Relaxed structures: Pnma La2TiO5(001) on F-43m SiC(110)

2 cells of La2TiO5(001) on 6 of SiC(110), with [010] along [1-1-1]; the film is strained by −3.1% and −3.9% in the plane and +4.5% along its normal. The learned potential PET-MAD placed the film on the substrate, for up to three pairs of terminations. DFT then relaxed up to 6 Å on each side of the interface, with the rest of the substrate held and the rest of the film rigid, and the same atoms of each slab alone.

The interface (72 C, 32 La, 80 O, 72 Si and 16 Ti atoms), relaxed in r2SCAN+rVV10:
272
Lattice="6.1523 4.3503 0 -6.1523 8.7007 0 0 0 56" pbc="T T F"
C -0.002 1.129 7.538
C -3.079 5.479 7.538
C -0.002 5.479 7.538
C 3.074 5.479 7.538
C -3.079 9.83 7.538
C -0.002 9.83 7.538
Si 1.534 1.952 7.776
Si -1.542 6.303 7.776
Si 1.534 6.303 7.776
Si 4.61 6.303 7.776
Si -1.542 10.653 7.776
Si 1.534 10.653 7.776
Si -0.001 0.003 9.007
C -1.54 3.291 9.045
C 1.536 3.291 9.045
C 4.612 3.291 9.045
Si -3.077 4.353 9.007
Si -0.001 4.353 9.007
Si 3.075 4.353 9.007
C -4.616 7.641 9.045
C -1.54 7.641 9.045
C 1.536 7.641 9.045
Si -3.077 8.703 9.007
Si -0.001 8.703 9.007
C -0.002 1.084 10.589
Si 1.537 2.173 10.616
C -3.078 5.435 10.589
C -0.002 5.435 10.589
C 3.075 5.435 10.589
Si -1.539 6.523 10.616
Si 1.537 6.523 10.616
Si 4.613 6.523 10.616
C -3.078 9.785 10.589
C -0.002 9.785 10.589
Si -1.539 10.873 10.616
Si 1.537 10.873 10.616
Si -0.001 0.002 12.13
C -1.54 3.267 12.134
C 1.536 3.267 12.134
C 4.613 3.267 12.134
Si -3.077 4.353 12.13
Si -0.001 4.353 12.13
Si 3.075 4.353 12.13
C -4.616 7.617 12.134
C -1.54 7.617 12.134
C 1.536 7.617 12.134
Si -3.077 8.703 12.13
Si -0.001 8.703 12.13
C 0 1.088 13.669
Si -1.538 2.175 13.669
Si 1.538 2.175 13.669
C -3.076 5.438 13.669
C 0 5.438 13.669
C 3.076 5.438 13.669
Si -4.614 6.526 13.669
Si -1.538 6.525 13.669
Si 1.538 6.525 13.669
C -3.076 9.788 13.669
C 0 9.788 13.669
Si -1.538 10.876 13.669
Si 0 0 15.207
C -1.538 3.263 15.207
C 1.538 3.263 15.207
C 4.614 3.263 15.207
Si -3.076 4.35 15.207
Si 0 4.35 15.207
Si 3.076 4.35 15.207
C -4.614 7.613 15.207
C -1.538 7.613 15.207
C 1.538 7.613 15.207
Si -3.076 8.701 15.207
Si 0 8.701 15.207
C 0 1.088 16.745
Si -1.538 2.175 16.745
Si 1.538 2.175 16.745
C -3.076 5.438 16.745
C 0 5.438 16.745
C 3.076 5.438 16.745
Si -4.614 6.526 16.745
Si -1.538 6.525 16.745
Si 1.538 6.525 16.745
C -3.076 9.788 16.745
C 0 9.788 16.745
Si -1.538 10.876 16.745
Si 0 0 18.283
C -1.538 3.263 18.283
C 1.538 3.263 18.283
C 4.614 3.263 18.283
Si -3.076 4.35 18.283
Si 0 4.35 18.283
Si 3.076 4.35 18.283
C -4.614 7.613 18.283
C -1.538 7.613 18.283
C 1.538 7.613 18.283
Si -3.076 8.701 18.283
Si 0 8.701 18.283
C -0.006 1.076 19.834
Si -1.537 2.18 19.827
Si 1.531 2.167 19.814
C -3.072 5.441 19.828
C 0.002 5.444 19.805
C 3.074 5.44 19.821
Si -4.608 6.529 19.841
Si -1.537 6.534 19.822
Si 1.536 6.536 19.826
C -3.079 9.79 19.82
C 0.005 9.791 19.831
Si -1.535 10.869 19.82
C 1.525 3.237 21.348
Si 3.06 4.328 21.323
Si -0.004 4.353 21.326
C -1.534 7.631 21.348
Si -3.077 8.693 21.35
C -1.537 3.256 21.356
Si -3.069 4.368 21.386
C -4.613 7.608 21.4
C 1.554 7.621 21.361
Si 0.016 8.707 21.376
C -1.543 11.95 21.377
Si 0.003 13.038 21.38
C 0 5.497 22.811
C -0.028 1.057 22.947
Si 1.502 2.143 22.921
Si -1.529 2.185 22.931
C 3.081 5.443 22.91
C -3.065 5.455 22.934
Si -1.542 6.546 22.907
Si 1.531 6.572 22.933
C -3.081 9.79 22.908
Si -1.516 10.816 22.893
Si -4.584 6.539 23.004
C 0.032 9.803 22.955
Si 3.05 4.005 24.033
Si -0.055 4.363 24.224
Si -3.01 8.578 24.324
C -1.521 3.265 24.384
C 1.47 3.302 24.371
C -1.502 7.617 24.394
Si 0.032 8.594 24.413
Si -3.038 4.32 24.47
C 1.57 7.635 24.453
C -4.599 7.683 24.541
C -1.544 11.901 24.501
Si -0.01 12.981 24.454
O -0.048 5.181 25.7
O -2.965 5.166 25.876
O -2.947 9.462 25.907
O -0.139 9.452 25.944
O -0.022 0.558 26.022
Ti -1.499 10.632 26.224
La 2.24 5.767 26.273
La -0.278 2.974 26.677
Ti -4.432 8.545 26.712
La -1.318 6.745 26.928
O 1.979 3.729 27.344
O 3.981 6.34 27.5
O -3.708 7.211 27.648
La 2.027 9.075 27.87
O -1.365 11.094 27.932
O 1.037 6.889 28.048
O -1.711 4.849 28.218
O -4.9 9.459 28.266
La 4.983 4.719 28.736
La 1.756 2.999 29.412
O -0.482 2.463 29.603
Ti -1.365 3.997 29.83
Ti 1.793 6.213 29.829
O 2.882 7.842 29.819
O 0.324 4.999 29.893
O 3.018 4.916 29.956
O -1.681 7.901 30.035
O 1.29 10.094 29.963
La -4.02 7.926 30.292
La -0.979 10.091 30.52
O -0.334 12.456 30.805
O -3.362 10.22 30.864
O -1.54 4.362 31.641
O 1.536 6.538 31.641
La -0.895 6.708 31.938
La 2.181 8.883 31.938
O -3.228 6.759 32.462
O -0.152 8.934 32.462
Ti 2.49 1.92 32.7
Ti 5.566 4.095 32.7
O -4.89 9.093 32.672
O -1.814 11.268 32.672
O 1.543 3.313 33.166
O 4.619 5.488 33.166
La -0.812 3.344 33.833
La 2.264 5.519 33.833
O -0.1 5.584 33.968
O 2.976 7.759 33.968
O -3.176 9.935 34.438
O -0.1 12.11 34.438
La -3.888 7.695 34.571
La -0.812 9.87 34.571
O -1.533 7.664 35.234
O 1.543 9.839 35.234
O -1.815 4.744 35.736
Ti -0.588 6.27 35.705
O 1.262 6.919 35.736
Ti 2.488 8.446 35.705
O -0.157 2.413 35.942
O 2.919 4.588 35.942
La 2.181 2.36 36.465
La 5.257 4.535 36.465
O -4.619 8.715 36.762
O -1.543 10.89 36.762
O -0.42 6.028 37.586
O 2.656 8.203 37.586
La -1.069 3.684 37.88
La 2.008 5.859 37.88
O 1.271 3.633 38.403
O 4.347 5.808 38.403
Ti -4.449 8.471 38.639
O -3.224 10 38.61
Ti -1.373 10.646 38.639
O -0.148 12.175 38.61
O -3.5 7.076 39.1
O -0.424 9.251 39.1
La -1.148 7.046 39.781
La 1.928 9.221 39.781
O -1.859 4.804 39.914
O 1.217 6.979 39.914
O -4.933 9.152 40.382
O -1.857 11.327 40.382
La 1.929 2.694 40.512
La 5.005 4.869 40.512
O -0.425 2.725 41.188
O 2.651 4.9 41.188
Ti -1.371 4.119 41.652
O -0.146 5.648 41.68
Ti 1.705 6.294 41.652
O 2.93 7.823 41.68
O -1.801 7.981 41.895
O 1.275 10.156 41.895
La -4.144 8.034 42.416
La -1.068 10.209 42.416
O -3.495 10.377 42.71
O -0.418 12.552 42.71
O -1.583 4.417 43.519
O 1.493 6.593 43.519
La -0.927 6.746 43.825
La 2.15 8.922 43.825
O -3.275 6.807 44.332
O -0.198 8.982 44.332
Ti 2.414 2.029 44.517
Ti 5.49 4.204 44.517
O -4.967 9.196 44.526
O -1.89 11.371 44.526
O 1.4 3.459 44.723
O 4.476 5.634 44.723
La -0.778 3.276 45.72
La 2.298 5.452 45.72
O -0.124 5.614 45.984
O 2.952 7.789 45.984
O -3.298 10.099 46.293
O -0.221 12.274 46.293
La -4 7.832 46.491
La -0.924 10.008 46.491
O -1.594 7.693 46.989
O 1.482 9.868 46.989
Ti -0.641 6.348 47.536
Ti 2.435 8.523 47.536
O -0.131 2.365 47.624
O 2.945 4.54 47.624
O -2.01 5.016 47.993
O 1.067 7.191 47.993
La 2.204 2.325 48.347
La 5.281 4.5 48.347
O -4.709 8.83 48.504
O -1.633 11.005 48.504

The strained slab of Pnma La2TiO5(001) alone (32 La, 80 O and 16 Ti atoms), relaxed in r2SCAN+rVV10:
128
Lattice="6.1523 4.3503 0 -6.1523 8.7007 0 0 0 35.84" pbc="T T F"
O -0.327 5.898 6.594
O 2.747 8.077 6.597
La -1.077 3.688 6.769
La 2.004 5.866 6.769
O -2.956 9.616 6.984
O 0.051 11.889 7.176
O 4.332 5.835 7.421
O 1.247 3.672 7.514
Ti -4.349 8.391 7.547
Ti -1.337 10.521 7.547
O -3.431 7.047 8.163
O -0.376 9.207 8.164
La -1.023 6.882 8.601
La 2.03 9.09 8.601
O -1.751 4.63 8.811
O 1.342 6.818 8.811
O -4.834 9.186 9.08
O -1.924 11.244 9.08
La 5.038 4.835 9.287
La 1.826 2.852 9.519
O -0.373 2.503 10.354
O 2.888 4.81 10.353
O 0.013 5.418 10.541
Ti -1.322 3.979 10.576
Ti 1.81 6.194 10.576
O 2.962 7.772 10.575
O -1.74 7.896 10.778
O 1.299 10.122 10.77
La -4.107 7.985 11.248
La -1.036 10.157 11.248
O -3.464 10.33 11.565
O -0.373 12.484 11.553
O -1.54 4.351 12.384
O 1.536 6.526 12.384
La -0.894 6.696 12.68
La 2.182 8.871 12.68
O -3.228 6.747 13.204
O -0.152 8.923 13.204
Ti 2.49 1.908 13.443
Ti 5.566 4.083 13.443
O -4.889 9.081 13.415
O -1.813 11.256 13.415
O 1.543 3.301 13.909
O 4.619 5.476 13.909
La -0.812 3.332 14.576
La 2.264 5.507 14.576
O -0.1 5.572 14.71
O 2.976 7.747 14.71
O -3.176 9.923 15.181
O -0.1 12.098 15.181
La -3.888 7.683 15.313
La -0.812 9.858 15.313
O -1.533 7.652 15.977
O 1.543 9.827 15.977
Ti -0.588 6.259 16.448
Ti 2.488 8.434 16.448
O -1.814 4.732 16.479
O 1.262 6.907 16.479
O -0.157 2.401 16.685
O 2.92 4.576 16.685
La 2.181 2.348 17.208
La 5.257 4.523 17.208
O -4.618 8.703 17.505
O -1.542 10.878 17.505
O -0.42 6.016 18.329
O 2.656 8.191 18.329
La -1.068 3.672 18.622
La 2.008 5.847 18.622
O 1.271 3.621 19.145
O 4.347 5.796 19.145
Ti -4.448 8.459 19.382
O -3.224 9.988 19.352
Ti -1.372 10.634 19.382
O -0.147 12.163 19.352
O -3.5 7.064 19.842
O -0.424 9.24 19.842
La -1.147 7.034 20.524
La 1.929 9.209 20.524
O -1.859 4.792 20.657
O 1.217 6.968 20.657
O -4.932 9.14 21.125
O -1.856 11.315 21.125
La 1.929 2.682 21.255
La 5.005 4.857 21.255
O -0.425 2.713 21.93
O 2.651 4.888 21.93
Ti -1.371 4.107 22.395
O -0.146 5.636 22.423
Ti 1.705 6.283 22.395
O 2.93 7.811 22.423
O -1.8 7.969 22.638
O 1.276 10.144 22.638
La -4.144 8.022 23.158
La -1.068 10.197 23.158
O -3.494 10.365 23.453
O -0.418 12.54 23.453
O -1.583 4.405 24.262
O 1.493 6.581 24.262
La -0.926 6.735 24.567
La 2.15 8.91 24.567
O -3.274 6.795 25.075
O -0.198 8.97 25.075
Ti 2.414 2.017 25.26
Ti 5.49 4.192 25.26
O -4.966 9.184 25.269
O -1.89 11.359 25.269
O 1.401 3.447 25.466
O 4.477 5.622 25.466
La -0.778 3.264 26.462
La 2.299 5.44 26.462
O -0.124 5.602 26.727
O 2.953 7.777 26.727
O -3.297 10.087 27.035
O -0.221 12.262 27.035
La -4 7.821 27.234
La -0.924 9.996 27.234
O -1.594 7.681 27.732
O 1.482 9.857 27.732
Ti -0.641 6.336 28.279
Ti 2.435 8.511 28.279
O -0.131 2.353 28.367
O 2.945 4.528 28.367
O -2.009 5.004 28.736
O 1.067 7.18 28.736
La 2.205 2.313 29.089
La 5.281 4.488 29.089
O -4.709 8.818 29.247
O -1.633 10.993 29.247

The interface (72 C, 32 La, 80 O, 72 Si and 16 Ti atoms), relaxed in r2SCAN+rVV10:
272
Lattice="6.1523 4.3503 0 -6.1523 8.7007 0 0 0 60.48" pbc="T T F"
C -0.002 1.129 7.523
C -3.079 5.479 7.523
C -0.002 5.479 7.523
C 3.074 5.479 7.523
C -3.079 9.83 7.523
C -0.002 9.83 7.523
Si 1.534 1.952 7.761
Si -1.542 6.303 7.761
Si 1.534 6.303 7.761
Si 4.61 6.303 7.761
Si -1.542 10.653 7.761
Si 1.534 10.653 7.761
Si -0.001 0.003 8.992
C -1.54 3.291 9.03
C 1.536 3.291 9.03
C 4.612 3.291 9.03
Si -3.077 4.353 8.992
Si -0.001 4.353 8.992
Si 3.075 4.353 8.992
C -4.616 7.641 9.03
C -1.54 7.641 9.03
C 1.536 7.641 9.03
Si -3.077 8.703 8.992
Si -0.001 8.703 8.992
C -0.002 1.084 10.574
Si 1.537 2.173 10.601
C -3.078 5.435 10.574
C -0.002 5.435 10.574
C 3.075 5.435 10.574
Si -1.539 6.523 10.601
Si 1.537 6.523 10.601
Si 4.613 6.523 10.601
C -3.078 9.785 10.574
C -0.002 9.785 10.574
Si -1.539 10.873 10.601
Si 1.537 10.873 10.601
Si -0.001 0.002 12.115
C -1.54 3.267 12.119
C 1.536 3.267 12.119
C 4.613 3.267 12.119
Si -3.077 4.353 12.115
Si -0.001 4.353 12.115
Si 3.075 4.353 12.115
C -4.616 7.617 12.119
C -1.54 7.617 12.119
C 1.536 7.617 12.119
Si -3.077 8.703 12.115
Si -0.001 8.703 12.115
C 0 1.088 13.654
Si -1.538 2.175 13.654
Si 1.538 2.175 13.654
C -3.076 5.438 13.654
C 0 5.438 13.654
C 3.076 5.438 13.654
Si -4.614 6.526 13.654
Si -1.538 6.525 13.654
Si 1.538 6.525 13.654
C -3.076 9.788 13.654
C 0 9.788 13.654
Si -1.538 10.876 13.654
Si 0 0 15.192
C -1.538 3.263 15.192
C 1.538 3.263 15.192
C 4.614 3.263 15.192
Si -3.076 4.35 15.192
Si 0 4.35 15.192
Si 3.076 4.35 15.192
C -4.614 7.613 15.192
C -1.538 7.613 15.192
C 1.538 7.613 15.192
Si -3.076 8.701 15.192
Si 0 8.701 15.192
C 0 1.088 16.73
Si -1.538 2.175 16.73
Si 1.538 2.175 16.73
C -3.076 5.438 16.73
C 0 5.438 16.73
C 3.076 5.438 16.73
Si -4.614 6.526 16.73
Si -1.538 6.525 16.73
Si 1.538 6.525 16.73
C -3.076 9.788 16.73
C 0 9.788 16.73
Si -1.538 10.876 16.73
Si 0 0 18.268
C -1.538 3.263 18.268
C 1.538 3.263 18.268
C 4.614 3.263 18.268
Si -3.076 4.35 18.268
Si 0 4.35 18.268
Si 3.076 4.35 18.268
C -4.614 7.613 18.268
C -1.538 7.613 18.268
C 1.538 7.613 18.268
Si -3.076 8.701 18.268
Si 0 8.701 18.268
C 0.001 1.09 19.805
Si -1.54 2.183 19.812
Si 1.533 2.183 19.807
C -3.075 5.432 19.814
C 0.001 5.443 19.805
C 3.074 5.447 19.803
Si -1.539 6.524 19.807
Si 1.534 6.538 19.824
C -3.081 9.795 19.794
C -0.004 9.786 19.82
Si -1.536 10.878 19.81
Si 1.539 10.866 19.815
C -1.536 3.252 21.349
C 1.533 3.263 21.343
Si -0.006 4.35 21.333
Si 3.07 4.353 21.328
C -1.541 7.607 21.343
Si -3.076 8.688 21.297
C -1.54 11.96 21.346
Si 0.001 13.037 21.328
C -4.615 7.595 21.366
C 1.529 7.607 21.372
Si 0.001 8.7 21.372
Si 3.069 8.688 21.36
C -3.069 9.849 22.829
C 0.015 1.096 22.889
Si 1.536 2.186 22.916
C -3.079 5.418 22.91
C -0.009 5.46 22.916
C 3.062 5.472 22.892
Si -1.566 6.503 22.898
Si 4.619 6.515 22.924
C -0.004 9.798 22.941
Si -1.514 10.888 22.933
Si 1.524 6.558 22.976
Si 1.55 10.84 22.959
Si -3.09 8.536 24.052
Si -0.004 4.1 24.173
Si 3.082 4.153 24.161
Si 0.008 12.858 24.197
C -1.519 3.227 24.402
C 1.56 3.275 24.419
C 4.622 3.309 24.419
C -1.595 7.627 24.371
Si -0.053 8.634 24.441
Si 3.118 8.591 24.402
C 1.521 7.637 24.469
C -4.579 7.673 24.481
O -2.941 5.074 25.847
O -0.206 9.259 25.98
La -2.413 7.018 26.751
La 1.397 8.292 27.052
O -3.844 5.791 28.228
O -0.442 7.077 28.161
Ti -3.577 5.413 29.948
O 0.681 8.943 29.937
O -2.437 7.051 30.015
Ti -0.507 7.43 29.959
O -2.57 3.941 30.222
O 0.436 6.086 30.697
La -0.241 3.811 31.13
La 2.826 6.038 31.156
O -1.006 1.62 31.269
O 2.085 3.83 31.258
O -4.062 5.969 31.741
O -1 8.175 31.807
La -0.229 10.314 31.904
La -3.313 8.201 31.967
O -2.539 10.397 32.55
O -5.656 8.167 32.576
Ti -0.488 0.895 32.942
Ti 2.595 3.096 32.933
O 0.762 2.408 32.989
O 3.802 4.633 33.012
O -0.931 4.737 33.179
O 2.186 6.974 33.184
La -3.257 4.831 33.738
La -0.17 6.981 33.67
O -2.616 7.185 34.007
O 0.461 9.362 34.002
O -0.672 1.165 34.832
O 2.404 3.341 34.832
La -0.023 3.514 35.128
La 3.054 5.689 35.128
O -2.369 3.556 35.652
O 0.707 5.731 35.652
O -4.016 5.9 35.863
Ti -2.788 7.428 35.891
O -0.939 8.076 35.863
Ti 0.288 9.603 35.891
O -3.786 8.785 36.357
O -0.71 10.96 36.357
La 0.046 0.14 37.024
La 3.122 2.315 37.024
O 0.773 2.39 37.158
O 3.849 4.566 37.158
O -2.304 6.741 37.628
O 0.772 8.916 37.628
La -3.031 4.49 37.761
La 0.045 6.665 37.761
O -0.711 4.434 38.425
O 2.366 6.61 38.425
O -0.94 1.551 38.926
Ti 0.288 3.079 38.896
O 2.136 3.727 38.926
Ti 3.364 5.254 38.896
O -5.447 7.912 39.133
O -2.371 10.087 39.133
La -3.1 7.866 39.656
La -0.024 10.041 39.656
O -3.749 5.519 39.952
O -0.673 7.694 39.952
O 0.46 2.84 40.776
O 3.537 5.015 40.776
La -0.189 0.495 41.07
La 2.887 2.67 41.07
O -3.997 9.148 41.593
O -0.921 11.323 41.593
Ti -3.576 5.277 41.83
O -2.35 6.807 41.8
Ti -0.499 7.452 41.83
O 0.726 8.983 41.8
O -2.577 3.918 42.29
O 0.499 6.093 42.29
La -0.257 3.865 42.971
La 2.82 6.04 42.971
O -0.982 1.613 43.104
O 2.094 3.789 43.104
O -4.057 5.96 43.573
O -0.98 8.136 43.573
La -3.332 8.215 43.703
La -0.255 10.39 43.703
O -5.652 8.269 44.378
O -2.576 10.444 44.378
Ti -0.499 0.925 44.843
Ti 2.577 3.1 44.843
O 0.728 2.455 44.87
O 3.804 4.63 44.87
O -0.92 4.793 45.086
O 2.156 6.968 45.086
La -3.266 4.845 45.606
La -0.189 7.02 45.606
O -2.615 7.188 45.901
O 0.461 9.363 45.901
O -0.679 1.182 46.732
O 2.397 3.357 46.732
La -0.042 3.548 47.069
La 3.034 5.723 47.069
O -2.407 3.627 47.541
O 0.669 5.802 47.541
O -4.052 5.956 47.705
O -0.975 8.132 47.705
Ti -2.833 7.49 47.755
Ti 0.243 9.665 47.755
O -3.839 8.915 47.985
O -0.763 11.09 47.985
La 0.048 0.157 48.815
La 3.124 2.332 48.815
O 0.808 2.344 48.955
O 3.884 4.519 48.955
O -2.343 6.802 49.447
O 0.733 8.977 49.447
La -3.097 4.602 49.564
La -0.021 6.777 49.564
O -0.693 4.464 50.008
O 2.383 6.64 50.008
Ti 0.251 3.13 50.731
Ti 3.327 5.305 50.731
O -0.873 1.459 50.752
O 2.204 3.634 50.752
O 0.182 3.233 52.51
O 3.258 5.409 52.51
O -4.363 9.664 52.538
O -1.287 11.839 52.538
La -0.385 0.762 52.977
La 2.691 2.937 52.977

The strained slab of Pnma La2TiO5(001) alone (32 La, 80 O and 16 Ti atoms), relaxed in r2SCAN+rVV10:
128
Lattice="6.1523 4.3503 0 -6.1523 8.7007 0 0 0 38.4" pbc="T T F"
O -3.833 5.605 6.885
O -0.757 7.78 6.885
La -3.169 7.929 7.071
La -0.093 10.104 7.071
O -5.133 7.443 8.298
O -2.057 9.617 8.298
Ti -3.558 5.216 8.727
Ti -0.482 7.391 8.728
O -2.313 6.718 8.787
O 0.763 8.893 8.787
O -2.549 3.788 9.044
O 0.528 5.963 9.044
La -0.225 3.765 9.975
La 2.851 5.94 9.975
O -0.988 1.58 10.103
O 2.088 3.756 10.103
O -4.01 5.855 10.517
O -0.934 8.03 10.517
La -3.346 8.18 10.623
La -0.27 10.355 10.623
O -5.605 8.111 11.488
O -2.529 10.286 11.488
Ti -0.466 0.843 11.777
O 0.758 2.374 11.824
Ti 2.61 3.018 11.777
O 3.834 4.549 11.824
O -0.925 4.756 11.96
O 2.151 6.931 11.96
La -3.295 4.845 12.527
La -0.218 7.02 12.527
O -2.648 7.195 12.802
O 0.428 9.37 12.802
O -0.702 1.174 13.636
O 2.375 3.349 13.636
La -0.052 3.523 13.932
La 3.024 5.698 13.932
O -2.398 3.565 14.456
O 0.678 5.74 14.456
O -4.045 5.909 14.667
Ti -2.818 7.437 14.695
O -0.969 8.084 14.667
Ti 0.259 9.612 14.695
O -3.816 8.794 15.161
O -0.74 10.969 15.161
La 0.016 0.149 15.828
La 3.092 2.324 15.828
O 0.743 2.399 15.962
O 3.819 4.574 15.962
O -2.334 6.75 16.432
O 0.742 8.925 16.432
La -3.061 4.499 16.565
La 0.015 6.674 16.565
O -0.74 4.443 17.229
O 2.336 6.619 17.229
O -0.97 1.56 17.73
Ti 0.258 3.088 17.7
O 2.106 3.736 17.73
Ti 3.334 5.263 17.7
O -5.477 7.921 17.937
O -2.401 10.096 17.937
La -3.13 7.875 18.46
La -0.054 10.05 18.46
O -3.779 5.528 18.756
O -0.703 7.703 18.756
O 0.431 2.849 19.58
O 3.507 5.024 19.58
La -0.219 0.504 19.874
La 2.857 2.679 19.874
O -4.027 9.157 20.397
O -0.951 11.332 20.397
Ti -3.605 5.286 20.634
O -2.38 6.816 20.604
Ti -0.529 7.461 20.634
O 0.697 8.991 20.604
O -2.607 3.927 21.094
O 0.469 6.102 21.094
La -0.286 3.874 21.775
La 2.79 6.049 21.775
O -1.012 1.622 21.908
O 2.064 3.797 21.908
O -4.086 5.969 22.377
O -1.01 8.144 22.377
La -3.361 8.224 22.507
La -0.285 10.399 22.507
O -5.681 8.278 23.182
O -2.605 10.453 23.182
Ti -0.529 0.934 23.647
Ti 2.547 3.109 23.647
O 0.698 2.464 23.674
O 3.774 4.639 23.674
O -0.95 4.801 23.89
O 2.126 6.977 23.89
La -3.295 4.854 24.41
La -0.219 7.029 24.41
O -2.644 7.197 24.705
O 0.432 9.372 24.705
O -0.708 1.191 25.536
O 2.368 3.366 25.536
La -0.071 3.556 25.873
La 3.005 5.732 25.873
O -2.437 3.636 26.345
O 0.64 5.811 26.345
O -4.081 5.965 26.509
O -1.005 8.141 26.509
Ti -2.863 7.499 26.559
Ti 0.214 9.674 26.559
O -3.869 8.924 26.789
O -0.793 11.099 26.789
La 0.018 0.165 27.619
La 3.094 2.341 27.619
O 0.778 2.353 27.759
O 3.854 4.528 27.759
O -2.373 6.811 28.251
O 0.704 8.986 28.251
La -3.127 4.611 28.367
La -0.05 6.786 28.367
O -0.722 4.473 28.812
O 2.354 6.649 28.812
Ti 0.221 3.139 29.535
Ti 3.297 5.314 29.535
O -0.902 1.467 29.556
O 2.174 3.643 29.556
O 0.152 3.242 31.314
O 3.228 5.418 31.314
O -4.393 9.673 31.342
O -1.317 11.848 31.342
La -0.415 0.771 31.781
La 2.662 2.946 31.781
